Relaxed structures from a DFT study of gaseous InClBr2; name: dibromochloroindium

They can include metastable forms and fragments. An ion may have rearranged or come apart. Learned potentials proposed many of the starting structures.

The neutral form of InClBr2 (2 Br, 1 Cl and 1 In atoms, singlet), relaxed in ωB97X-D3(BJ):
4
pbc="F F F"
In -0.005 -0.001 -0.019
Cl -0.496 -0.135 -2.252
Br 1.73 1.506 0.721
Br -1.228 -1.369 1.55

The cation of InClBr2 (2 Br, 1 Cl and 1 In atoms, charge +1, doublet), relaxed in ωB97X-D3(BJ):
4
pbc="F F F"
In -0.084 -0.021 -0.432
Cl -0.546 -0.11 -2.6
Br 1.74 0.311 1.21
Br -1.109 -0.179 1.821

The anion of InClBr2 (2 Br, 1 Cl and 1 In atoms, charge -1, doublet), relaxed in ωB97X-D3(BJ):
4
pbc="F F F"
In -0.483 0.495 0.045
Cl -0.34 -0.288 -2.249
Br 1.853 1.339 0.698
Br -1.029 -1.546 1.506
